Relaxed structures from a DFT study of the asymmetric 48.6° grain boundary (2 -5 0)/(-14 -1 8) (Σ87) in fcc Ir

They can include metastable forms and reference structures, such as a clean host or a free molecule. Learned potentials proposed many of the starting structures, and made any amorphous part.

A form of the boundary (Ir249), relaxed in r2SCAN:
249
Lattice="11.5349 0 0.0057 5.7675 10.3529 -0.0041 4.6041 3.4672 30.4251" pbc="T T T"
Ir 0 0 0
Ir 3.842 0.006 0.016
Ir 3.851 6.067 0.34
Ir 7.693 6.072 0.368
Ir 11.538 6.07 0.375
Ir 1.915 1.79 0.727
Ir 5.775 1.782 0.704
Ir 9.609 1.78 0.687
Ir 9.619 7.849 1.063
Ir 5.759 7.853 1.064
Ir 13.468 7.852 1.075
Ir 3.846 3.573 1.423
Ir 7.695 3.565 1.439
Ir 11.525 3.566 1.445
Ir 7.68 9.643 1.792
Ir 11.553 9.643 1.79
Ir 15.384 9.635 1.778
Ir 9.612 5.346 2.141
Ir 5.765 5.354 2.128
Ir 13.465 5.354 2.153
Ir 3.846 1.083 2.494
Ir 7.696 1.062 2.505
Ir 11.525 1.059 2.491
Ir 15.39 7.136 2.837
Ir 7.696 7.134 2.854
Ir 11.543 7.138 2.856
Ir 9.603 2.839 3.208
Ir 1.942 2.852 3.225
Ir 5.748 2.855 3.205
Ir 9.64 8.933 3.523
Ir 5.764 8.915 3.567
Ir 13.472 8.907 3.595
Ir 3.855 4.63 3.939
Ir 7.662 4.649 3.923
Ir 11.546 4.648 3.931
Ir 7.667 10.716 4.291
Ir 11.548 10.72 4.277
Ir 15.374 10.68 4.276
Ir 9.619 6.458 4.628
Ir 5.757 6.416 4.657
Ir 13.495 6.401 4.684
Ir 11.543 2.103 4.938
Ir 7.609 2.134 5.008
Ir 3.842 2.142 5.071
Ir 7.74 8.238 5.322
Ir 11.557 8.235 5.359
Ir 15.383 8.154 5.364
Ir 5.771 3.927 5.699
Ir 9.57 3.93 5.653
Ir 13.511 3.913 5.705
Ir 9.613 10.049 5.891
Ir 13.359 10.023 6.147
Ir 17.373 10.001 6.099
Ir 7.723 5.763 6.379
Ir 11.509 5.774 6.394
Ir 3.827 5.636 6.534
Ir 9.522 1.471 6.645
Ir 5.671 1.489 7.014
Ir 2.002 1.397 7.13
Ir 9.663 7.518 7.086
Ir 13.435 7.499 7.125
Ir 5.92 7.597 7.076
Ir 11.542 3.31 7.212
Ir 7.693 3.227 7.533
Ir 15.351 9.297 7.639
Ir 9.647 5.041 8.135
Ir 5.212 4.02 8.202
Ir 13.865 3.954 8.303
Ir 9.723 9.869 8.298
Ir 16.888 11.312 8.479
Ir 7.152 5.54 8.91
Ir 4.504 6.685 8.874
Ir 11.584 8.074 8.877
Ir 7.134 9.476 8.866
Ir 13.969 11.162 8.899
Ir 3.943 2.007 9.159
Ir 13.518 6.345 9.533
Ir 11.019 3.415 9.591
Ir 9.014 7.7 9.649
Ir 11.608 10.632 9.873
Ir 13.021 1.747 10.005
Ir 16.15 9.158 9.975
Ir 8.382 3.253 10.101
Ir 3.88 4.592 10.359
Ir 10.946 5.954 10.355
Ir 6.485 7.445 10.535
Ir 13.536 8.893 10.572
Ir 9.033 10.261 10.78
Ir 10.271 1.35 10.913
Ir 5.834 2.815 10.923
Ir 12.915 4.222 11.117
Ir 8.369 5.666 11.269
Ir 15.42 7.046 11.376
Ir 10.969 8.487 11.447
Ir 18.035 9.952 11.594
Ir 13.513 11.4 11.609
Ir 3.29 2.412 11.841
Ir 10.278 3.9 12.009
Ir 5.834 5.28 12.066
Ir 12.884 6.719 12.161
Ir 8.401 8.162 12.325
Ir 15.425 9.583 12.448
Ir 10.968 11.012 12.515
Ir 12.24 2.076 12.634
Ir 7.73 3.511 12.742
Ir 14.804 4.925 12.926
Ir 10.32 6.378 13.013
Ir 5.816 7.793 13.137
Ir 12.884 9.228 13.198
Ir 8.396 10.649 13.401
Ir 9.661 1.729 13.515
Ir 5.198 3.146 13.602
Ir 12.231 4.579 13.731
Ir 7.756 6.005 13.837
Ir 14.785 7.426 13.991
Ir 10.324 8.88 14.081
Ir 17.37 10.3 14.208
Ir 12.888 11.722 14.292
Ir 14.161 2.787 14.427
Ir 9.66 4.225 14.613
Ir 5.202 5.651 14.687
Ir 12.239 7.078 14.793
Ir 7.757 8.511 14.917
Ir 14.804 9.937 15.041
Ir 10.329 11.364 15.154
Ir 11.593 2.435 15.271
Ir 7.118 3.863 15.384
Ir 14.165 5.288 15.508
Ir 9.682 6.722 15.632
Ir 16.719 8.149 15.738
Ir 12.261 9.574 15.812
Ir 7.761 11.012 15.999
Ir 9.033 2.078 16.133
Ir 4.552 3.5 16.217
Ir 11.598 4.92 16.344
Ir 7.137 6.374 16.434
Ir 14.166 7.795 16.588
Ir 9.691 9.221 16.694
Ir 16.724 10.654 16.823
Ir 12.261 12.071 16.91
Ir 13.525 3.151 17.024
Ir 9.038 4.572 17.227
Ir 16.105 6.006 17.288
Ir 11.602 7.422 17.412
Ir 7.117 8.875 17.499
Ir 14.192 10.288 17.683
Ir 9.681 11.724 17.791
Ir 10.954 2.788 17.91
Ir 6.496 4.216 17.977
Ir 13.521 5.638 18.1
Ir 9.038 7.081 18.264
Ir 16.088 8.519 18.359
Ir 11.643 9.9 18.416
Ir 18.631 11.388 18.584
Ir 8.408 2.399 18.816
Ir 3.887 3.848 18.831
Ir 10.953 5.313 18.978
Ir 6.502 6.754 19.049
Ir 13.553 8.134 19.157
Ir 9.006 9.578 19.308
Ir 16.087 10.985 19.502
Ir 11.651 12.449 19.512
Ir 12.889 3.539 19.645
Ir 8.386 4.907 19.854
Ir 15.437 6.355 19.89
Ir 10.975 7.846 20.07
Ir 18.042 9.208 20.066
Ir 13.54 10.546 20.325
Ir 8.901 12.053 20.42
Ir 5.772 4.642 20.45
Ir 10.313 3.168 20.553
Ir 12.908 6.1 20.776
Ir 10.903 10.385 20.834
Ir 8.404 7.455 20.892
Ir 17.978 11.793 21.266
Ir 7.953 2.638 21.526
Ir 10.338 5.726 21.549
Ir 5.883 7.114 21.545
Ir 14.769 8.259 21.516
Ir 14.788 4.324 21.559
Ir 10.801 12.841 21.942
Ir 12.199 3.93 22.127
Ir 8.057 9.845 22.122
Ir 16.709 9.78 22.223
Ir 12.274 8.758 22.29
Ir 6.571 4.502 22.786
Ir 14.229 10.572 22.892
Ir 10.38 10.49 23.213
Ir 16.002 6.202 23.35
Ir 8.486 6.301 23.3
Ir 12.258 6.282 23.339
Ir 19.92 12.403 23.295
Ir 16.251 12.31 23.411
Ir 12.4 12.329 23.78
Ir 18.095 8.163 23.891
Ir 10.412 8.026 24.031
Ir 14.199 8.037 24.046
Ir 4.548 3.799 24.327
Ir 8.563 3.777 24.278
Ir 12.308 3.75 24.534
Ir 8.411 9.886 24.72
Ir 16.151 9.873 24.727
Ir 12.352 9.87 24.772
Ir 6.539 5.646 25.062
Ir 10.365 5.565 25.066
Ir 14.182 5.561 25.103
Ir 14.313 11.666 25.417
Ir 18.08 11.658 25.354
Ir 10.379 11.697 25.487
Ir 8.427 7.399 25.741
Ir 12.303 7.342 25.797
Ir 16.165 7.384 25.769
Ir 6.547 3.119 26.149
Ir 10.374 3.08 26.148
Ir 14.255 3.084 26.134
Ir 10.376 9.152 26.494
Ir 14.259 9.151 26.502
Ir 18.066 9.17 26.487
Ir 8.45 4.892 26.83
Ir 12.281 4.867 26.902
Ir 16.157 4.885 26.859
Ir 16.173 10.945 27.22
Ir 19.98 10.948 27.2
Ir 12.319 10.96 27.217
Ir 6.532 6.663 27.588
Ir 10.378 6.662 27.569
Ir 14.226 6.666 27.571
Ir 10.397 12.741 27.934
Ir 14.226 12.737 27.92
Ir 18.076 12.716 27.931
Ir 8.456 8.446 28.272
Ir 16.157 8.446 28.297
Ir 12.31 8.454 28.284
Ir 6.537 4.165 28.647
Ir 10.368 4.157 28.635
Ir 14.242 4.156 28.633
Ir 10.397 10.233 28.98
Ir 14.227 10.235 28.986
Ir 18.076 10.226 29.002
Ir 8.454 5.948 29.35
Ir 16.163 5.947 29.362
Ir 12.303 5.951 29.362
Ir 12.313 12.02 29.738
Ir 16.147 12.018 29.721
Ir 20.007 12.009 29.698
Ir 10.384 7.73 30.051
Ir 14.228 7.727 30.058
Ir 18.071 7.732 30.086
Ir 18.079 13.794 30.41
